Relaxed point defects in MgZnSi2P4 (I-4)

Each is one defect in a periodic cell, named by the atoms that it adds and removes. Nearby atoms may have rearranged, and its site needn't be the most stable one. Unless it was free, the lattice is the bulk crystal's, which may come from another functional.

Si in place of one Zn atom (Mg6P24Si13Zn5, charge +2), loosely relaxed in r2SCAN:
48
Lattice="2.7627 -8.2882 -5.2153 2.7627 8.2882 -5.2153 8.2882 -2.7627 5.2153" pbc="T T T"
Zn 5.514 -2.74 -7.813
Si 8.295 -0.007 -7.772
Si 5.537 2.753 -7.817
P 4.174 -4.298 -6.584
P 4.239 1.285 -6.579
P 6.86 -1.21 -6.538
Si 5.507 -5.472 -5.238
Mg 8.297 -2.774 -5.215
Si 11.076 -0.059 -5.237
Si 5.571 0.018 -5.191
Mg 8.303 2.711 -5.189
Si 5.468 5.511 -5.179
P 4.252 -6.818 -3.851
P 6.737 -4.197 -3.874
P 12.28 -4.186 -3.883
P 4.289 -1.308 -3.891
P 9.826 -1.318 -3.878
P 6.739 1.342 -3.827
P 4.279 4.186 -3.837
Si 5.516 -2.765 -2.668
Si 11.058 -2.746 -2.673
Zn 8.328 -5.521 -2.636
Zn 2.754 0.013 -2.608
Zn 8.264 -0.017 -2.579
Si 5.503 2.764 -2.577
Si 11.058 2.751 -2.582
Zn 8.294 5.494 -2.624
P 9.635 -9.528 -1.379
P 4.045 -4.037 -1.36
P 9.652 -3.943 -1.366
P 6.999 -7.066 -1.338
P 1.447 -1.565 -1.348
P 6.905 -1.586 -1.329
P 4.062 1.54 -1.319
P 9.623 1.54 -1.344
P 6.956 3.978 -1.346
Mg 11.075 -5.493 -0.048
Si 8.296 -2.77 -0.016
Mg 5.515 0.005 0.005
Mg 11.022 0.024 0.036
Si 8.289 2.766 -0.009
P 7.106 -4.141 1.308
P 3.96 -1.422 1.338
P 9.503 -1.444 1.336
P 7.081 1.425 1.321
P 9.595 -7.008 1.362
Si 8.29 -0.003 2.577
Mg 8.272 -2.789 5.176

Si in place of one Zn atom (Mg6P24Si13Zn5, charge +1, atomic moments summing to 0.3 μB), relaxed in r2SCAN:
48
Lattice="2.7627 -8.2882 -5.2153 2.7627 8.2882 -5.2153 8.2882 -2.7627 5.2153" pbc="T T T"
Mg 5.538 -0.002 -10.407
Zn 5.515 -2.757 -7.797
P 6.888 -1.22 -6.552
P 4.272 1.3 -6.611
P 4.174 -4.316 -6.548
Si 5.508 -5.519 -5.208
Mg 8.297 -2.768 -5.196
Si 5.589 0.029 -5.227
Mg 8.289 2.731 -5.234
Si 5.474 5.494 -5.216
P 6.744 -4.209 -3.871
P 12.274 -4.191 -3.864
P 4.3 -1.306 -3.923
P 9.837 -1.313 -3.869
P 4.337 -6.883 -3.782
P 6.746 1.355 -3.845
P 4.28 4.183 -3.848
Si 2.767 -5.533 -2.733
Si 5.503 -2.774 -2.682
Si 11.066 -2.739 -2.653
Si 5.609 -8.356 -2.595
Zn 8.318 -5.528 -2.605
Zn 2.754 0.005 -2.628
Zn 8.269 0.001 -2.59
Si 5.507 2.765 -2.583
Si 10.991 2.813 -2.592
Zn 8.291 5.499 -2.61
P 4.017 -4.052 -1.413
P 6.905 -1.579 -1.362
P 9.643 -9.527 -1.339
P 7.002 -7.091 -1.325
P 9.648 -3.938 -1.345
P 1.425 -1.539 -1.345
P 4.068 1.534 -1.328
P 9.606 1.56 -1.332
P 6.948 3.977 -1.328
Si 8.331 -8.311 0.014
Mg 11.042 -5.518 -0.014
Si 8.27 -2.757 -0.016
Mg 5.517 -0.007 -0.002
Mg 11.039 0.024 -0.003
Si 8.275 2.763 0.011
P 7.039 -4.086 1.314
P 4.016 -1.496 1.318
P 9.5 -1.43 1.321
P 7.067 1.418 1.34
P 9.507 -6.929 1.425
Si 8.288 -0.009 2.598
